Relaxed point defects in Mo2Si (I4/mcm)

Each is one defect in a periodic cell, named by the atoms that it adds and removes. Nearby atoms may have rearranged, and its site needn't be the most stable one. Unless it was free, the lattice is the bulk crystal's, which may come from another functional.

One interstitial Be atom (BeMo64Si32), relaxed in r2SCAN with the lattice free:
97
Lattice="-11.911 -0.0473 0 5.9318 -5.9319 -9.8188 -0.0947 -23.8221 -19.6377" pbc="T T T"
Mo -5.125 -27.779 -27.012
Mo 0.865 -27.721 -26.981
Si -3.073 -26.827 -25.787
Si 2.892 -26.789 -25.758
Mo -5.11 -25.893 -24.546
Mo 0.842 -25.872 -24.525
Mo -2.137 -24.776 -24.545
Mo 3.825 -24.751 -24.527
Si -6.045 -23.856 -23.306
Si -0.093 -23.834 -23.316
Mo -9.976 -24.826 -22.073
Mo -4.029 -24.779 -22.082
Mo -8.1 -22.951 -22.07
Mo -2.137 -22.904 -22.103
Mo -5.067 -21.789 -22.112
Mo 0.854 -21.8 -22.081
Si -0.16 -23.88 -20.881
Si -3.018 -20.861 -20.879
Si -6.074 -23.795 -20.838
Si 2.966 -20.878 -20.838
Mo -10.193 -22.947 -19.637
Be -8.037 -22.888 -19.637
Mo -3.978 -22.9 -19.637
Mo -1.029 -21.802 -19.637
Mo -6.592 -21.442 -19.637
Mo 0.896 -19.962 -19.637
Mo -4.923 -19.774 -19.637
Mo -2.078 -18.82 -19.637
Mo 3.862 -18.782 -19.637
Si -8.945 -20.925 -18.436
Si -3.018 -20.861 -18.395
Si -6.011 -17.869 -18.395
Si -0.054 -17.896 -18.407
Mo -6.938 -19.918 -17.162
Mo -0.991 -19.924 -17.171
Mo -9.928 -18.88 -17.193
Mo -3.954 -18.804 -17.151
Mo -8.053 -16.988 -17.171
Mo -2.093 -16.944 -17.178
Mo -5.073 -15.842 -17.171
Mo 0.862 -15.847 -17.173
Si 2.928 -14.897 -15.958
Si -6.006 -17.891 -15.939
Si -0.06 -17.883 -15.945
Si -3.032 -14.911 -15.945
Mo -9.926 -16.987 -14.73
Mo -3.968 -16.957 -14.708
Mo -6.933 -15.852 -14.728
Mo -0.987 -15.838 -14.711
Mo -5.063 -13.982 -14.728
Mo 0.89 -13.961 -14.749
Mo -2.089 -12.865 -14.73
Mo 3.873 -12.84 -14.747
Si -8.972 -14.925 -13.516
Si -3.026 -14.916 -13.487
Si -5.992 -11.951 -13.51
Si -0.027 -11.912 -13.516
Mo -6.923 -13.992 -12.284
Mo -0.959 -13.938 -12.293
Mo -3.949 -12.901 -12.263
Mo 2.026 -12.825 -12.305
Mo -8.025 -11.012 -12.277
Mo -2.074 -11.008 -12.285
Mo -5.07 -9.915 -12.283
Mo 0.906 -9.863 -12.284
Si -0.031 -11.889 -11.061
Si -3.05 -9.032 -11.062
Si -5.985 -11.964 -11.048
Si 2.934 -8.925 -11.048
Mo -3.953 -11.056 -9.818
Mo -9.901 -10.997 -9.818
Mo -6.944 -9.932 -9.818
Mo -0.972 -9.901 -9.818
Mo -5.075 -8.063 -9.818
Mo 0.868 -7.976 -9.818
Mo -2.07 -7.154 -9.818
Mo 3.842 -6.893 -9.818
Si -8.977 -8.973 -8.588
Si -3.05 -9.032 -8.575
Si -6.045 -6.037 -8.575
Si -0.048 -5.905 -8.617
Mo -6.928 -8.057 -7.354
Mo -0.97 -8.018 -7.374
Mo -3.949 -6.936 -7.383
Mo 1.997 -6.889 -7.374
Mo -8.021 -5.061 -7.352
Mo -2.073 -5.06 -7.386
Si -5.978 -5.991 -6.139
Si -0.018 -5.966 -6.149
Mo -9.878 -5.076 -4.907
Mo -3.921 -5.046 -4.928
Mo -6.886 -3.941 -4.909
Mo -0.939 -3.926 -4.926
Si -8.936 -3.033 -3.678
Si -2.985 -3 -3.692
Mo -0.949 -2.078 -2.464
Mo -6.902 -2.086 -2.444
